Relaxed surfaces of Mg4SiCs2F14 (C2/m)

Miller indices refer to the conventional cell with roughly a = 13.3 Å, b = 6.0 Å, c = 13.9 Å, beta = 89.0°. A slab's termination, or an adsorbate's site, needn't be the most stable one. Unless it was free, the lattice is the bulk crystal's, which may come from another functional.

A (001) slab (4 Cs, 28 F, 8 Mg and 2 Si atoms), relaxed in r2SCAN:
42
Lattice="6.075 0 0 -3.0375 6.7407 0 0 0 28.6521" pbc="T T F"
F 1.217 1.415 8.22
F 4.858 1.415 8.22
Cs 3.038 3.539 9.246
Cs 0 6.036 9.253
Si 0 1.416 9.365
F 0 3.091 9.405
F 3.038 6.482 9.408
F 1.223 1.416 10.623
F 4.852 1.416 10.623
F -1.525 4.78 11.473
F 1.525 4.78 11.473
F 3.038 0.115 12.536
F 3.038 2.71 12.553
F 0 0.093 12.729
Mg 1.501 1.41 12.662
Mg 4.574 1.41 12.662
F 0 2.726 12.729
Mg 0 4.749 12.69
Mg 3.038 4.811 12.715
F -1.495 4.785 14.023
F 1.495 4.785 14.023
F 1.542 1.404 14.629
F 4.533 1.404 14.629
Mg 0 1.378 15.938
F 3.038 3.463 15.923
F 3.038 6.097 15.923
Mg 3.038 1.441 15.962
Mg -1.536 4.779 15.99
Mg 1.536 4.779 15.99
F 0 3.48 16.099
F 0 6.074 16.116
F 1.512 1.409 17.179
F 4.563 1.409 17.179
F -1.815 4.773 18.029
F 1.815 4.773 18.029
F 3.038 3.098 19.247
F 3.038 6.448 19.244
Si 3.038 4.774 19.287
Cs 3.038 0.153 19.399
Cs 0 2.65 19.406
F -1.82 4.774 20.432
F 1.82 4.774 20.432

A (100) slab (8 Cs, 56 F, 16 Mg and 4 Si atoms), relaxed in r2SCAN:
84
Lattice="6.075 0 0 0 13.7963 0 0 0 30.9815" pbc="T T F"
Cs 0 4.306 7.949
F 3.038 4.416 8.476
F 3.038 1.405 9.2
F 0 1.755 9.223
F 1.817 5.942 9.862
F 4.258 5.942 9.862
Si 3.038 4.808 10.103
F 1.578 10.933 10.3
F 4.497 10.933 10.3
Mg 1.54 1.558 10.404
Mg 4.535 1.558 10.404
F 1.818 3.606 10.388
F 4.257 3.606 10.388
F 1.457 13.363 10.507
F 4.618 13.363 10.507
Mg 0 11.989 10.696
Mg 3.038 12.17 10.679
Cs 3.038 8.48 11.311
F 0 1.65 11.748
F 3.038 1.473 11.761
F 3.038 5.161 11.758
F 0 8.946 12.167
Cs 0 5.128 12.381
F 3.038 11.949 12.625
F 0 12.088 12.616
Mg 3.038 1.597 13.725
F 1.522 2.831 13.723
F 4.553 2.831 13.723
F 1.539 0.252 13.828
F 4.536 0.252 13.828
Mg 0 1.596 13.752
F 1.224 7.661 13.768
F 4.851 7.661 13.768
Si 0 8.829 13.827
F 1.236 10.068 13.895
F 4.839 10.068 13.895
Mg 1.501 12.085 13.949
Mg 4.574 12.085 13.949
Cs 3.038 5.083 14.879
F 3.038 12.005 15.197
F 0 12.18 15.222
F 0 5.01 15.487
F 0 8.786 15.494
F 0 1.616 15.759
F 3.038 1.792 15.784
Cs 3.038 8.713 16.102
Mg 1.501 1.711 17.032
Mg 4.574 1.711 17.032
F 1.236 3.728 17.087
F 4.839 3.728 17.087
Si 0 4.968 17.155
F 1.224 6.135 17.213
F 4.851 6.135 17.213
Mg 0 12.2 17.23
F 1.539 13.544 17.153
F 4.536 13.544 17.153
F 1.522 10.965 17.258
F 4.553 10.965 17.258
Mg 3.038 12.2 17.256
F 0 1.708 18.366
F 3.038 1.847 18.356
Cs 0 8.669 18.6
F 0 4.85 18.815
F 3.038 8.636 19.224
F 0 12.146 19.233
F 3.038 12.323 19.22
Cs 3.038 5.316 19.671
Mg 3.038 1.626 20.302
Mg 0 1.807 20.286
F 1.457 0.433 20.474
F 4.618 0.433 20.474
F 1.818 10.19 20.594
F 4.257 10.19 20.594
Mg 1.54 12.238 20.577
Mg 4.535 12.238 20.577
F 1.578 2.863 20.682
F 4.497 2.863 20.682
Si 3.038 8.988 20.878
F 1.817 7.855 21.12
F 4.258 7.855 21.12
F 0 12.041 21.758
F 3.038 12.391 21.781
F 3.038 9.381 22.506
Cs 0 9.49 23.033

A (100) slab (12 Cs, 84 F, 24 Mg and 6 Si atoms), relaxed in r2SCAN:
126
Lattice="6.075 0 0 0 13.7963 0 0 0 37.7209" pbc="T T F"
Cs 0 4.227 7.912
F 3.038 4.353 8.44
F 3.038 1.375 9.244
F 0 1.727 9.263
F 1.817 5.912 9.789
F 4.259 5.912 9.789
Si 3.038 4.785 10.056
F 1.581 10.933 10.302
F 4.494 10.933 10.302
Mg 1.54 1.544 10.449
Mg 4.535 1.544 10.449
F 1.819 3.591 10.374
F 4.256 3.591 10.374
F 1.454 13.356 10.546
F 4.621 13.356 10.546
Mg 0 11.978 10.716
Mg 3.038 12.17 10.696
Cs 3.038 8.463 11.224
F 3.038 5.179 11.703
F 3.038 1.471 11.807
F 0 1.654 11.792
F 0 8.988 12.096
Cs 0 5.101 12.324
F 3.038 11.963 12.642
F 0 12.104 12.634
F 1.222 7.668 13.673
F 4.853 7.668 13.673
Mg 0 1.603 13.814
Mg 3.038 1.59 13.784
F 1.526 2.826 13.751
F 4.549 2.826 13.751
Si 0 8.837 13.751
F 1.236 10.073 13.848
F 4.839 10.073 13.848
F 1.537 0.252 13.879
F 4.538 0.252 13.879
Mg 1.5 12.09 13.964
Mg 4.575 12.09 13.964
Cs 3.038 5.092 14.774
F 3.038 11.985 15.216
F 0 12.162 15.241
F 0 4.888 15.37
F 0 8.767 15.418
F 0 1.621 15.828
F 3.038 1.794 15.848
Cs 3.038 8.748 15.991
Si 0 4.997 17.028
F 1.22 6.17 16.981
F 4.855 6.17 16.981
Mg 1.502 1.71 17.13
Mg 4.573 1.71 17.13
F 1.226 3.761 17.103
F 4.849 3.761 17.103
F 1.542 13.529 17.201
F 4.533 13.529 17.201
F 1.514 10.971 17.276
F 4.561 10.971 17.276
Mg 0 12.214 17.25
Mg 3.038 12.193 17.289
F 0 1.666 18.437
F 3.038 1.827 18.42
Cs 0 8.687 18.453
F 0 5.078 18.705
F 3.038 8.853 19.016
Cs 3.038 5.244 19.268
F 0 12.104 19.301
F 3.038 12.265 19.284
Mg 0 1.738 20.431
F 1.523 2.96 20.445
F 4.552 2.96 20.445
F 1.496 0.402 20.52
F 4.579 0.402 20.52
Mg 3.038 1.717 20.47
F 1.812 10.17 20.618
F 4.263 10.17 20.618
Mg 1.536 12.221 20.591
Mg 4.539 12.221 20.591
F 1.817 7.761 20.739
F 4.258 7.761 20.739
Si 3.038 8.934 20.693
Cs 0 5.183 21.73
F 0 12.137 21.872
F 3.038 12.31 21.892
F 3.038 5.164 22.303
F 3.038 9.043 22.35
F 3.038 1.769 22.479
F 0 1.946 22.505
Cs 0 8.839 22.947
Mg 1.537 1.841 23.757
Mg 4.538 1.841 23.757
F 1.501 13.679 23.842
F 4.574 13.679 23.842
F 1.801 3.858 23.873
F 4.274 3.858 23.873
Mg 0 12.341 23.936
Mg 3.038 12.328 23.906
Si 3.038 5.094 23.97
F 1.815 6.263 24.048
F 4.26 6.263 24.048
F 1.511 11.105 23.97
F 4.564 11.105 23.97
F 3.038 1.827 25.087
F 0 1.968 25.079
Cs 3.038 8.83 25.396
F 3.038 4.943 25.625
F 3.038 12.277 25.929
F 0 12.46 25.914
F 0 8.752 26.018
Cs 0 5.468 26.497
Mg 0 1.761 27.025
Mg 3.038 1.953 27.005
F 1.584 0.575 27.175
F 4.491 0.575 27.175
F 1.218 10.34 27.347
F 4.857 10.34 27.347
Mg 1.498 12.387 27.272
Mg 4.577 12.387 27.272
F 1.457 2.998 27.419
F 4.618 2.998 27.419
Si 0 9.146 27.665
F 1.221 8.019 27.932
F 4.854 8.019 27.932
F 3.038 12.204 28.458
F 0 12.556 28.477
F 0 9.578 29.281
Cs 3.038 9.704 29.809

A (110) slab (8 Cs, 56 F, 16 Mg and 4 Si atoms), relaxed in r2SCAN:
84
Lattice="7.3935 0 0 -0.2514 13.794 0 0 0 28.7843" pbc="T T F"
F 0.949 2.592 8.176
Cs 6.51 4.767 8.729
F 5.791 1.803 8.972
Mg 0.291 1.725 9.648
F 3.737 13.465 9.601
Mg 4.065 1.588 9.724
F 3.807 6.02 9.704
F 3.711 3.597 9.774
F 1.739 4.95 10.227
Cs 2.127 8.584 10.231
F 1.335 12.035 10.208
F 2.165 1.477 10.445
Si 3.292 4.904 10.834
F 7.094 0.27 10.904
F 6.703 7.726 10.953
Mg 3.117 12.384 11.022
F 7.116 2.874 11.084
F 6.831 10.137 11.089
Mg 7.032 12.131 11.074
F 4.73 9.021 11.437
F 4.812 4.808 11.515
F 4.545 1.604 11.614
F 5.074 12.131 11.667
F 2.746 3.705 12.025
F 2.867 6.12 11.961
Si 6.236 8.844 12.108
Mg 2.688 1.707 12.346
F 2.588 10.968 12.266
Mg 6.415 1.598 12.357
F 2.524 13.527 12.492
Cs 0.081 5.185 12.823
F 0.371 8.747 12.815
F 0.053 12.203 12.943
F 0.898 1.695 13.227
F 5.678 7.65 13.172
F 5.802 10.044 13.317
Mg 5.585 12.052 13.64
F 5.743 0.23 13.673
Mg 1.907 12.1 13.73
F 5.803 2.819 13.753
Cs 3.038 8.698 14.17
F 3.248 1.819 14.271
F 3.8 11.839 14.514
Cs 4.01 4.96 14.614
F 1.245 10.838 15.031
Mg 1.463 1.606 15.144
Mg 5.141 1.557 15.055
F 1.305 13.428 15.111
F 1.246 3.614 15.467
F 1.37 6.007 15.612
F 6.15 11.963 15.557
F 6.995 1.455 15.841
F 6.677 4.911 15.969
Cs 6.967 8.473 15.962
F 4.524 0.13 16.293
Mg 4.36 11.951 16.439
Mg 0.633 12.06 16.427
F 4.46 2.689 16.519
Si 0.812 4.814 16.676
F 4.181 7.538 16.824
F 4.302 9.953 16.759
F 1.974 1.526 17.118
F 2.503 12.054 17.171
F 2.318 4.637 17.347
F 2.236 8.85 17.27
Mg 0.016 1.527 17.71
F 0.217 3.52 17.696
F -0.068 10.783 17.7
Mg 3.931 1.273 17.762
F 0.345 5.932 17.831
F -0.046 13.387 17.88
Si 3.756 8.753 17.95
F 4.883 12.181 18.339
F 5.713 1.622 18.577
Cs 4.921 5.074 18.553
F 5.309 8.707 18.557
F 3.337 10.061 19.011
F 3.241 7.637 19.08
Mg 6.757 11.932 19.137
Mg 2.983 12.07 19.06
F 3.311 0.193 19.183
F 1.257 11.854 19.812
Cs 0.538 8.891 20.055
F 6.099 11.066 20.608

A (20-1) slab (8 Cs, 56 F, 16 Mg and 4 Si atoms), relaxed in r2SCAN with the first 32 atoms held:
84
Lattice="6.075 0 0 -3.0375 15.4755 0 0 0 27.9998" pbc="T T F"
Mg 1.502 2.257 11.749
Mg 4.573 2.257 11.749
F 0 5.994 11.725
Cs 3.038 6.337 12.118
F 1.823 9.252 12.295
F 4.252 9.252 12.295
F 1.539 0.486 12.607
F 4.536 0.486 12.607
F 3.038 2.912 12.869
F 0 2.771 12.959
F 3.038 11.121 13.166
Mg 3.038 14.787 13.201
Mg 0 14.805 13.257
Cs 0 11.199 13.689
F -1.52 13.712 13.802
F 1.52 13.712 13.802
F 1.52 4.819 14.198
F 4.555 4.819 14.198
Cs 0 7.333 14.311
Mg 0 3.727 14.743
Mg 3.038 3.745 14.799
F 3.038 7.411 14.834
F 3.038 0.285 15.041
F 0 0.144 15.131
F 1.498 2.57 15.393
F 4.577 2.57 15.393
F 1.823 9.28 15.705
F 4.252 9.28 15.705
Cs 3.038 12.194 15.881
Mg 1.535 0.799 16.251
Mg 4.54 0.799 16.251
F 0 12.538 16.275
F 1.548 1.559 8.032
F 4.527 1.559 8.032
Cs 3.038 4.227 8.146
F 0 4.304 8.82
Mg 0 0.719 8.885
Mg 3.038 0.679 8.918
F 3.038 12.754 9.111
F 0 12.463 9.309
F -1.495 14.992 9.387
F 1.495 14.992 9.387
Cs 0 9.327 9.625
F -1.212 6.186 9.664
F 1.212 6.186 9.664
Si 0 5.178 10.246
F 3.038 9.493 10.248
Mg -1.544 13.171 10.253
Mg 1.544 13.171 10.253
F 3.038 1.835 10.508
F 0 1.654 10.576
F 1.229 4.089 10.861
F 4.846 4.089 10.861
F -1.807 11.35 11.146
F 1.807 11.35 11.146
F 3.038 13.89 11.427
F 0 13.773 11.483
Si 3.038 10.276 11.731
Si 3.038 8.255 16.268
F 0 4.759 16.517
F 3.038 4.641 16.572
F 1.807 7.181 16.854
F 4.268 7.181 16.854
F -1.229 14.443 17.139
F 1.229 14.443 17.139
F 3.038 1.402 17.424
F 0 1.221 17.492
Mg 1.544 5.361 17.747
Mg 4.531 5.361 17.747
F 3.038 9.039 17.752
Si 0 13.354 17.754
F -1.212 12.346 18.336
F 1.212 12.346 18.336
Cs 0 9.205 18.375
F 1.495 3.539 18.612
F 4.58 3.539 18.612
F 0 6.069 18.69
F 3.038 5.778 18.889
Mg 3.038 2.337 19.114
Mg 0 2.377 19.082
F 0 14.228 19.18
Cs 3.038 14.305 19.854
F 1.489 1.497 19.968
F 4.586 1.497 19.968

A (201) slab (8 Cs, 56 F, 16 Mg and 4 Si atoms), relaxed in r2SCAN with the first 32 atoms held:
84
Lattice="6.075 0 0 3.0375 15.2334 0 0 0 27.9193" pbc="T T F"
Mg 4.54 14.44 11.716
Mg 7.611 14.44 11.716
F 3.038 10.845 11.858
F 1.823 7.711 11.967
F 4.252 7.711 11.967
Cs 6.075 10.481 12.241
F 1.539 0.972 12.586
F 4.536 0.972 12.586
F 6.075 13.762 12.83
F 3.038 13.914 12.926
F 3.038 5.97 13.032
Mg 3.038 2.196 13.099
Mg 6.075 2.162 13.148
Cs 6.075 5.871 13.545
F 1.517 3.297 13.626
F 4.558 3.297 13.626
F 4.555 11.936 14.294
F 7.595 11.936 14.294
Cs 3.038 9.363 14.374
Mg 6.075 13.038 14.82
Mg 3.038 13.071 14.772
F 6.075 9.264 14.887
F 6.075 1.319 14.993
F 3.038 1.471 15.089
F 4.577 14.261 15.334
F 7.573 14.261 15.334
Cs 3.038 4.753 15.678
F 4.861 7.523 15.952
F 7.289 7.523 15.952
F 6.075 4.388 16.061
Mg 1.502 0.793 16.203
Mg 4.573 0.793 16.203
F 4.617 15.031 7.992
F 7.533 15.031 7.992
Cs 6.075 12.409 8.187
Mg 6.075 0.603 8.795
F 3.038 12.263 8.817
Mg 3.038 0.784 8.856
F 3.038 4.108 8.979
F 1.452 1.898 9.235
F 4.623 1.898 9.235
F 6.075 4.449 9.179
Cs 6.075 7.42 9.359
F 4.264 10.462 9.805
F 7.886 10.462 9.805
F 3.038 7.237 9.942
Mg 1.534 3.703 10.12
Mg 4.541 3.703 10.12
Si 3.038 11.489 10.306
F 6.075 14.903 10.482
F 3.038 15.039 10.545
F 4.274 12.639 10.825
F 7.876 12.639 10.825
F 1.809 5.5 11.046
F 4.266 5.5 11.046
F 3.038 2.949 11.262
F 6.075 3.1 11.336
Si 3.038 6.641 11.494
Si 6.075 8.592 16.425
F 3.038 12.133 16.583
F 6.075 12.284 16.658
F 4.847 9.734 16.873
F 7.303 9.734 16.873
F 1.237 2.595 17.095
F 4.838 2.595 17.095
F 6.075 0.195 17.374
F 3.038 0.33 17.437
Si 6.075 3.745 17.614
Mg 4.572 11.53 17.8
Mg 7.578 11.53 17.8
F 6.075 7.997 17.977
F 1.226 4.771 18.114
F 4.849 4.771 18.114
Cs 3.038 7.814 18.56
F 3.038 10.784 18.74
F 4.49 13.335 18.685
F 7.66 13.335 18.685
F 6.075 11.126 18.94
F 6.075 2.97 19.102
Mg 6.075 14.449 19.063
Mg 3.038 14.631 19.125
Cs 3.038 2.824 19.733
F 1.58 0.202 19.928
F 4.496 0.202 19.928

A (51-1) slab (20 Cs, 140 F, 40 Mg and 10 Si atoms), relaxed in r2SCAN:
210
Lattice="15.0746 0 0 -5.9973 15.4962 0 0 0 30.2779" pbc="T T F"
F 8.498 3.48 8.094
F 7.653 1.274 8.613
Cs 7.316 6.1 8.733
F 1.622 1.875 8.894
F 11.315 4.217 9.273
F 10.537 9.564 9.346
F -3.387 11.927 9.329
F 9.831 1.959 9.429
F -0.318 13.377 9.366
Si 8.193 2.598 9.454
Cs 4.173 0.693 9.638
F 6.648 3.266 9.602
Mg 11.713 2.481 9.937
Mg -2.78 10.215 9.947
F 7.369 11.232 9.874
Cs 3.063 14.599 10.036
Mg 0.462 2.539 10.095
F 13.634 3.133 10.104
Mg 9.088 10.401 10.124
F -0.954 11.178 10.165
F 12.271 0.718 10.315
F 8.8 3.952 10.42
F 9.633 6.648 10.412
F 5.965 8.446 10.487
F -2.01 8.558 10.468
F 1.314 12.002 10.481
F 0.689 4.362 10.56
F -4.257 14.582 10.609
Si -0.223 12.627 10.829
F 7.968 1.77 10.918
Mg 10.501 4.961 10.861
F 9.439 12.135 10.865
F 5.128 6.271 11.027
Mg -3.753 12.772 11.01
Cs 4.433 11.043 11.11
Mg 7.608 12.717 11.137
F 5.89 13.549 11.071
Mg -1.081 4.825 11.172
F -1.825 13.219 11.233
F 12.283 5.741 11.279
Cs 0.839 9.185 11.509
F 0.421 14.021 11.54
F 8.694 9.284 11.601
F 0.243 1.481 11.67
F 11.226 3.228 11.654
F -0.465 6.573 11.739
F -3.427 10.856 11.676
F 3.066 2.782 11.841
F 8.162 14.453 11.793
F 7.272 6.968 11.86
Si 5.664 7.601 11.895
F 4.09 8.252 11.984
Mg 6.298 15.26 12.044
Mg -2.194 7.45 12.127
Mg 9.279 7.396 12.153
Mg -5.098 15.14 12.236
F -0.213 11.852 12.325
F 10.551 0.549 12.414
Cs 2.361 5.66 12.54
F 11.057 8.179 12.5
Cs 6.621 3.984 12.602
F 2.59 0.616 12.733
F 9.844 5.571 12.703
F 7.279 11.657 12.748
F 6.247 8.975 12.81
F -0.892 3.954 12.907
F -4.37 13.376 12.866
F 4.775 1.548 12.98
F 3.331 13.272 12.952
F 12.895 1.427 13.057
F -1.667 9.067 13.098
Mg 11.058 2.21 13.328
F 5.385 6.789 13.342
Si 3.227 2.092 13.36
Mg -3.42 9.887 13.399
Mg 8.021 9.867 13.391
Mg -0.369 2.078 13.483
Cs 7.852 0.459 13.59
F 1.591 2.638 13.717
F 9.316 3.01 13.673
F 9.798 10.665 13.729
F 2.613 11.107 13.658
F 8.696 8.106 13.909
F 6.234 14.232 13.857
F 0.167 0.251 13.971
F 3.812 3.55 13.99
F -2.263 6.413 13.955
Cs -1.476 14.149 14.128
F 11.674 3.876 14.284
F -2.902 11.525 14.322
F 4.807 11.899 14.253
F 0.87 7.811 14.361
Si 3.178 12.509 14.424
Mg 9.828 4.694 14.514
Mg -4.637 12.375 14.601
Mg 6.767 12.436 14.567
F 1.619 13.118 14.641
Mg -1.634 4.646 14.662
F 8.076 5.515 14.784
F 8.591 13.125 14.85
F 3.29 1.392 14.871
F 10.847 1.187 15.071
F 0.123 5.626 15.065
Cs -0.169 10.623 15.117
F 7.301 10.584 15.066
F -0.915 2.866 15.207
Cs 4.103 8.926 15.161
F -3.367 8.966 15.212
F 3.811 13.924 15.213
F 6.642 2.661 15.407
F 10.418 6.425 15.428
F -4.141 14.034 15.494
F 2.315 6.431 15.636
Mg 5.569 14.903 15.616
Mg 12.242 7.113 15.711
Mg 8.571 7.175 15.677
Mg 9.18 14.856 15.764
Si 0.756 7.04 15.854
F 3.065 11.738 15.917
F 13.332 0.177 15.994
F -0.872 7.651 16.025
F 6.836 8.025 15.956
Cs 5.41 5.4 16.149
F 6.12 0.503 16.288
F 9.765 3.802 16.307
F 6.197 13.137 16.323
F 12.775 5.318 16.421
F 10.313 11.444 16.368
F 9.211 8.885 16.549
F 0.615 1.043 16.605
F 8.341 1.415 16.561
F 1.321 8.443 16.62
Cs 2.08 3.594 16.688
Mg 10.3 1.975 16.795
Si 6.704 1.961 16.918
Mg 7.354 9.662 16.879
Mg 10.988 9.682 16.887
F -1.451 12.761 16.936
Mg 13.949 1.844 16.95
F 12.112 2.626 17.221
F 5.601 10.483 17.18
F 5.157 2.505 17.297
F 0.604 6.278 17.326
F 10.823 0.099 17.371
F 8.304 6.173 17.412
F 7.342 3.437 17.545
F 11.73 7.892 17.53
F -2.312 10.574 17.468
F 9.165 13.979 17.575
Cs 3.311 0.069 17.676
Cs 1.574 13.89 17.738
F 7.952 11.371 17.778
F -0.619 3.505 17.864
Mg 9.032 4.409 18.042
F 4.147 7.698 17.953
Mg 9.73 12.153 18.125
Mg 12.711 4.289 18.234
Mg 6.128 12.099 18.151
F -0.156 11.298 18.294
F 6.866 1.271 18.437
Si -1.73 11.949 18.383
F -3.337 12.581 18.418
F 10.847 5.097 18.485
F 4.399 12.977 18.539
F 13.781 0.826 18.624
F 9.689 2.572 18.608
F 7.361 8.694 18.602
F 3.514 5.529 18.738
F 10.315 10.266 18.677
Cs 3.095 10.365 18.769
F 5.759 6.331 19.045
F 6.726 13.809 18.999
Mg 11.401 6.832 19.141
Mg 5.016 14.725 19.106
F -1.955 6 19.207
Cs -0.499 8.506 19.168
Mg 7.687 6.778 19.268
F -1.194 13.279 19.251
F 1.964 2.283 19.36
Si 4.158 6.923 19.448
F 9.57 7.414 19.413
Mg 8.508 14.589 19.417
F 8.191 4.967 19.669
F 3.245 15.187 19.718
F 2.62 7.547 19.797
F 5.945 10.992 19.81
F -2.031 11.104 19.791
F 1.132 0.101 19.858
F 9.376 12.902 19.866
F 12.735 3.335 19.963
F 4.888 8.371 20.113
F 11.372 0.921 20.174
Mg 9.47 1.515 20.183
Cs 0.871 4.951 20.242
Mg 9.921 9.148 20.154
Mg 13.293 1.572 20.341
Mg 6.714 9.335 20.331
F 11.64 8.318 20.403
Cs 5.758 3.361 20.64
F 3.284 0.787 20.676
Si 1.738 1.455 20.824
F 0.1 2.095 20.849
F 4.252 6.173 20.912
F 7.321 7.623 20.949
F 8.472 9.986 20.932
F 7.694 15.333 21.005
F 8.31 2.178 21.384
Cs -3.381 13.449 21.545
F 2.279 2.779 21.665
F 1.434 0.573 22.184

A (11-1) slab (12 Cs, 84 F, 24 Mg and 6 Si atoms), relaxed in r2SCAN:
126
Lattice="7.3935 0 0 2.2445 14.9066 0 0 0 32.7075" pbc="T T F"
Cs 4.344 9.008 8.078
F 1.667 7.662 8.262
F 1.064 1.523 8.957
F 7.044 8.568 9.206
F 6.236 13.302 9.24
F 1.725 9.803 9.33
F 3.797 11.744 9.315
F 5.876 0.559 9.445
Si 8.57 8.171 9.763
Mg 4.14 0.125 10.087
Mg 0.366 0.25 10.076
Cs 6.784 3.467 10.155
Mg 2.079 11.551 10.171
Mg 5.597 11.825 10.23
F 8.044 6.653 10.251
F 2.717 7.886 10.386
F 9.384 13.38 10.742
F 4.48 14.655 10.738
F 3.836 1.976 10.832
F 5.064 10.03 10.825
F 7.526 11.381 10.763
F 8.122 8.8 11.345
Cs 5.408 7.153 11.626
F 1.892 3.099 11.729
F 3.991 4.258 11.656
F 7.179 0.823 11.816
F 6.852 14.32 11.847
F 2.518 10.838 11.89
F 4.99 12.304 12.004
Si 3.434 2.811 12.299
Mg 8.047 10.501 12.522
Mg 4.378 10.512 12.613
Mg 8.71 14.083 12.574
Mg 5.002 14.191 12.603
F 4.938 2.439 12.899
F 2.849 1.262 12.966
Cs 1.997 6.385 13.125
F 3.735 8.842 13.341
F 6.261 10.042 13.276
F 8.056 12.308 13.318
F 3.195 13.862 13.397
F 6.631 5.229 13.573
F 3.001 3.527 13.779
Cs 7.571 2.339 14.239
F 8.616 9.665 14.245
F 8.11 14.679 14.316
F 3.778 11.21 14.37
F 5.553 13.552 14.42
F 4.661 6.226 14.489
F 6.735 7.435 14.535
Si 6.175 5.868 15.07
Mg 3.124 9.443 15.104
Mg 6.814 9.422 15.099
Mg 3.738 13.04 15.128
Mg 7.474 13.021 15.107
F 5.644 4.362 15.632
F 7.706 5.539 15.665
F 4.982 9.137 15.844
F 6.799 11.272 15.807
F 1.918 12.635 15.831
Cs 4.091 1.48 15.852
F 2.438 7.791 15.856
F 3.553 14.846 16.106
F 5.739 6.567 16.601
Cs 2.957 5.027 16.855
F 7.375 8.778 16.877
F 2.493 10.141 16.9
F 4.311 12.276 16.864
F 6.855 13.622 16.852
F 6.736 0.967 17.042
F 1.404 2.144 17.076
Si 0.873 0.639 17.638
Mg 1.819 8.392 17.6
Mg 5.554 8.373 17.579
Mg 2.479 11.991 17.608
Mg 6.168 11.97 17.603
F 2.387 0.28 18.218
F 2.558 13.978 18.173
F 3.74 7.861 18.288
F 5.514 10.203 18.337
F 1.182 6.734 18.391
Cs 6.87 4.167 18.468
F 8.07 11.748 18.463
F 4.047 2.979 18.928
F 0.417 1.277 19.135
F 6.098 7.551 19.311
F 8.629 9.105 19.39
F 3.032 11.371 19.431
F 5.557 12.571 19.366
Cs 5.051 0.121 19.582
F 4.199 5.244 19.741
F 2.11 4.068 19.809
Mg 4.291 7.222 20.105
Mg 7.976 7.33 20.133
Mg 4.915 10.901 20.094
Mg 8.639 10.912 20.185
Si 3.614 3.695 20.409
F 4.302 9.109 20.704
F 6.774 10.575 20.818
F 7.263 5.684 20.892
F 2.441 7.093 20.861
F 5.156 3.407 20.978
F 3.056 2.248 21.051
Cs 3.884 14.261 21.081
F 8.564 12.613 21.363
F 3.212 4.53 21.875
F 1.766 10.032 21.945
F 4.228 11.383 21.883
F 4.812 6.758 21.97
F 7.302 8.033 21.965
F 6.576 13.527 22.322
Mg 3.696 9.588 22.478
Mg 7.214 9.862 22.537
F 8.642 14.76 22.456
Cs 7.658 3.04 22.552
Mg 6.682 6.256 22.632
Mg 2.908 6.382 22.621
Si 8.116 13.242 22.945
F 1.172 5.947 23.262
F 5.496 9.669 23.393
F 7.567 11.61 23.377
F 3.056 8.111 23.467
F 2.248 12.845 23.501
F 5.984 4.983 23.751
F 7.625 13.751 24.446
Cs 4.948 12.405 24.629
